Relaxed structures from a DFT study of interstitial F in amorphous InGaZnO4 of low density (5.24 g/cm³)

They can include metastable forms and reference structures, such as a clean host or a free molecule. Learned potentials proposed many of the starting structures, and made any amorphous part.

A periodic cell (FGa24In24O96Zn24, charge -1), relaxed in r2SCAN:
169
Lattice="13.4899 0 0 0 13.4899 0 0 0 13.4899" pbc="T T T"
O 11.766 8.441 0.042
In 4.944 2.842 0.087
Ga 0.085 4.146 0.061
O 10.133 11.211 0.316
O 5.604 0.745 0.463
Zn 8.212 12.114 0.557
O 9.435 2.608 0.654
O 7.24 10.47 0.656
In 7.578 1.674 0.847
O 3.015 2.162 0.821
O 7.971 5.484 0.958
Ga 8.289 7.273 1.077
O 0.643 9.128 1.336
In 3.841 0.195 1.523
O 2.585 6.56 1.505
O 8.769 0.117 1.566
O 10.777 4.804 1.623
Zn 0.742 6.109 1.654
Zn 10.721 0.439 1.801
O 6.214 3.003 1.808
O 0.631 4.065 1.801
Ga 12.478 8.482 1.772
O 3.324 10.434 1.801
F 9.934 7.519 1.881
Zn 2.437 8.654 1.908
Ga 10.479 10.965 2.155
Ga 10.078 3.222 2.279
Ga 7.363 9.941 2.371
O 7.377 8.061 2.461
O 11.372 2.038 2.724
In 1.826 2.654 2.706
O 12.803 6.891 2.653
In 7.038 4.636 2.756
O 5.519 6.104 2.805
O 11.499 9.579 2.86
O 11.307 12.396 2.882
O 2.446 0.677 2.99
Ga 11.383 5.787 3.039
O 8.991 10.338 3.057
In 3.526 5.787 3.25
Ga 5.631 7.92 3.338
O 5.797 9.879 3.307
Ga 4.226 10.865 3.341
O 4.582 12.697 3.309
O 8.649 3.338 3.356
O 3.672 7.978 3.421
O 3.315 3.755 3.611
Zn 9.903 8.651 3.735
Ga 12.233 2.677 4.243
O 0.516 2.183 4.276
O 11.91 4.504 4.311
O 10.5 6.854 4.337
Ga 3.555 0.344 4.424
Zn 11.985 11.688 4.484
O 7.463 5.329 4.722
O 3.347 10.433 4.876
Zn 8.693 3.721 5.194
O 4.373 1.725 5.293
O 5.695 7.931 5.253
Zn 3.492 8.55 5.302
O 3.773 5.582 5.384
Ga 3.859 3.536 5.476
Zn 8.848 6.525 5.547
O 0.094 12.173 5.485
O 11.78 1.485 5.582
O 8.747 8.718 5.553
In 0.35 0.72 5.777
O 11.41 10.533 5.917
Zn 2.086 11.474 5.864
In 5.784 5.853 5.981
In 11.701 5.982 6.018
O 2.689 13.315 5.977
O 9.882 4.954 6.25
O 5.531 3.852 6.439
Ga 7.053 8.572 6.365
O 2.416 3.654 6.649
Ga 10.228 9.331 6.625
O 8.74 2.584 6.734
Zn 2.052 5.67 6.681
O 2.542 7.692 6.674
O 0.044 5.793 6.818
Zn 10.399 1.43 6.87
Zn 4.235 0.79 7.046
O 7.405 6.81 7.027
O 10.993 7.739 7.106
Zn 13.043 10.924 7.052
O 1.422 10.454 7.323
O 6.114 0.718 7.611
In 6.8 2.733 7.647
O 0.543 1.444 7.653
O 6.422 9.543 7.74
Ga 9.752 4.116 7.908
Ga 1.768 8.782 7.91
Ga 1.941 2.593 8.055
O 9.553 10.129 8.144
O 10.188 0.068 8.173
Zn 10.525 11.778 8.402
O 10.961 2.753 8.462
O 3.417 1.618 8.599
Zn 13.385 6.393 8.617
O 8.022 4.309 8.659
O 2.078 5.728 8.741
O 5.148 6.677 8.653
O 0.209 8.301 8.734
O 10.742 5.489 8.756
O 12.292 11.156 8.798
Zn 10.455 7.404 8.933
Zn 12.854 2.215 9.003
Zn 5.075 8.814 8.967
In 7.156 6.234 9.082
Ga 6.827 0.078 9.168
In 7.899 9.715 9.342
Ga 3.494 6.642 9.383
O 3.119 8.565 9.357
O 7.596 11.95 9.509
O 1.039 3.146 9.56
O 5.809 3.103 9.566
O 8.637 7.622 9.608
O 8.049 1.38 9.748
In 10.156 1.243 9.931
Ga 4.541 1.876 10.023
In 12.691 9.645 10.067
O 5.353 0.215 10.335
Zn 11.182 4.584 10.352
O 12.983 5.619 10.407
O 6.304 8.859 10.422
O 12.154 1.29 10.577
In 1.441 4.856 10.619
In 7.664 3.288 10.662
O 11.117 8.305 10.669
O 9.821 3.238 11.076
O 7.508 5.492 11.086
Ga 8.447 12.114 11.126
O 10.119 12.846 11.13
O 2.943 6.371 11.181
Zn 2.199 8.38 11.18
Zn 8.995 6.829 11.373
O 8.618 10.277 11.386
O 0.338 8.544 11.489
O 3.863 2.174 11.709
O 10.555 5.814 11.957
In 12.375 7.018 11.98
O 12.068 10.75 11.959
O 5.192 10.859 12.247
Ga 12.542 1.448 12.328
O 1.526 10.977 12.313
In 5.424 12.927 12.254
O 1.516 3.826 12.421
In 6.626 9.276 12.431
In 10.265 9.419 12.43
O 7.524 12.981 12.424
O 0.884 1.008 12.49
Ga 11.181 12.251 12.522
Zn 1.473 12.766 12.479
Ga 2.277 2.194 12.587
O 6.899 3.111 12.628
O 12.189 3.154 12.923
In 6.553 5.386 12.906
O 8.594 8.05 12.919
O 3.014 8.603 12.928
In 10.238 4.098 13.038
Zn 0.163 9.783 13.039
In 3.785 6.722 13.2
O 5.835 7.411 13.185
In 3.402 10.616 13.228
O 3.38 12.82 13.185
O 4.61 4.849 13.279
O 13.458 5.943 13.349
O 11.775 0.196 13.461

A periodic cell (FGa24In24O96Zn24, charge -1), relaxed in HSE06:
169
Lattice="13.4899 0 0 0 13.4899 0 0 0 13.4899" pbc="T T T"
Ga 0.087 4.13 0.044
O 11.738 8.419 0.042
In 4.948 2.852 0.065
O 10.139 11.21 0.333
O 5.607 0.756 0.445
Zn 8.219 12.124 0.546
O 9.406 2.635 0.638
O 7.262 10.468 0.663
O 3.026 2.176 0.806
In 7.568 1.686 0.855
O 7.924 5.502 0.948
Ga 8.26 7.282 1.061
O 0.625 9.132 1.329
In 3.857 0.224 1.516
O 2.59 6.551 1.51
O 8.761 0.136 1.556
O 10.76 4.802 1.63
Zn 0.744 6.09 1.628
Zn 10.722 0.422 1.818
O 6.206 3.009 1.792
O 0.643 4.045 1.776
Ga 12.471 8.471 1.761
O 3.308 10.438 1.815
F 9.886 7.516 1.898
Zn 2.426 8.657 1.9
Ga 10.471 10.951 2.167
Ga 10.06 3.219 2.263
O 7.324 8.072 2.42
Ga 7.357 9.947 2.378
O 12.805 6.879 2.628
O 11.346 2.038 2.723
In 1.826 2.659 2.71
In 7.047 4.63 2.728
O 5.527 6.086 2.885
O 11.496 9.565 2.85
O 11.293 12.377 2.902
O 2.481 0.708 2.983
Ga 11.4 5.771 3.038
O 8.985 10.323 3.067
O 8.631 3.313 3.337
In 3.525 5.791 3.251
Ga 5.62 7.934 3.337
O 5.789 9.897 3.303
Ga 4.222 10.879 3.341
O 4.583 12.708 3.289
O 3.673 7.973 3.415
O 3.28 3.775 3.625
Zn 9.918 8.638 3.741
Ga 12.223 2.669 4.23
O 0.498 2.152 4.252
O 11.926 4.494 4.307
O 10.535 6.844 4.34
Ga 3.579 0.358 4.418
Zn 11.994 11.676 4.501
O 7.518 5.332 4.677
O 3.345 10.433 4.868
Zn 8.704 3.711 5.174
O 5.71 7.938 5.241
O 4.376 1.74 5.298
Zn 3.487 8.553 5.297
O 3.786 5.592 5.376
Ga 3.86 3.547 5.479
O 0.097 12.187 5.5
O 11.767 1.488 5.576
Zn 8.874 6.52 5.561
O 8.754 8.688 5.573
In 0.313 0.726 5.771
In 5.821 5.837 5.853
O 11.423 10.512 5.931
Zn 2.11 11.481 5.883
In 11.709 5.974 6.014
O 2.742 13.302 5.967
O 9.901 4.939 6.245
O 5.553 3.868 6.407
Ga 7.053 8.548 6.38
Ga 10.235 9.318 6.634
O 8.723 2.581 6.72
O 2.433 3.671 6.662
Zn 2.062 5.688 6.697
O 2.544 7.712 6.687
O 0.04 5.807 6.817
Zn 10.378 1.422 6.868
Zn 4.244 0.767 7.046
O 7.365 6.77 7.01
O 10.986 7.721 7.109
Zn 13.063 10.919 7.07
O 1.444 10.466 7.34
O 6.126 0.724 7.622
O 0.559 1.443 7.631
In 6.787 2.738 7.626
O 6.438 9.519 7.752
Ga 9.746 4.101 7.901
Ga 1.787 8.798 7.933
Ga 1.95 2.592 8.047
O 9.551 10.123 8.139
O 10.205 0.065 8.181
Zn 10.532 11.769 8.394
O 10.956 2.745 8.452
O 3.421 1.617 8.594
O 8.015 4.284 8.649
Zn 13.405 6.424 8.612
O 0.215 8.329 8.738
O 10.694 5.481 8.763
O 2.087 5.75 8.762
O 5.165 6.718 8.811
O 12.293 11.141 8.811
Zn 10.421 7.394 8.932
Zn 12.862 2.197 8.99
Zn 5.094 8.815 9.017
In 7.16 6.195 9.06
Ga 6.837 0.087 9.179
In 7.908 9.732 9.347
Ga 3.485 6.661 9.439
O 3.111 8.577 9.39
O 1.034 3.164 9.528
O 7.62 11.965 9.502
O 5.824 3.072 9.553
O 8.596 7.616 9.599
O 8.066 1.365 9.783
In 10.167 1.243 9.928
Ga 4.545 1.864 10.017
In 12.671 9.632 10.075
O 5.355 0.205 10.341
Zn 11.167 4.599 10.35
O 12.976 5.633 10.398
O 6.313 8.996 10.458
O 12.155 1.301 10.576
In 1.418 4.857 10.607
In 7.668 3.272 10.658
O 11.107 8.296 10.671
O 9.82 3.236 11.072
O 7.51 5.475 11.072
Ga 8.465 12.121 11.119
O 2.9 6.373 11.214
Zn 2.182 8.398 11.215
O 10.124 12.872 11.16
Zn 8.98 6.828 11.369
O 8.673 10.295 11.371
O 0.314 8.545 11.496
O 3.863 2.185 11.694
O 10.548 5.807 11.962
In 12.362 7.015 11.983
O 12.059 10.744 11.97
Ga 12.553 1.431 12.325
O 5.182 10.87 12.32
O 1.543 10.975 12.314
In 5.425 12.921 12.257
O 1.499 3.813 12.39
In 10.265 9.417 12.434
O 7.513 12.953 12.412
O 0.897 1.008 12.467
In 6.614 9.291 12.46
Ga 11.178 12.245 12.535
Zn 1.506 12.77 12.465
Ga 2.283 2.198 12.579
O 6.886 3.118 12.613
O 12.191 3.13 12.932
In 6.546 5.389 12.874
O 8.584 8.056 12.91
In 10.258 4.082 13.023
O 3.017 8.605 12.957
Zn 0.159 9.799 13.035
In 3.781 6.722 13.199
O 5.823 7.408 13.153
O 3.387 12.828 13.203
O 4.617 4.859 13.278
O 13.44 5.921 13.335
In 3.391 10.621 13.257
O 11.8 0.18 13.463
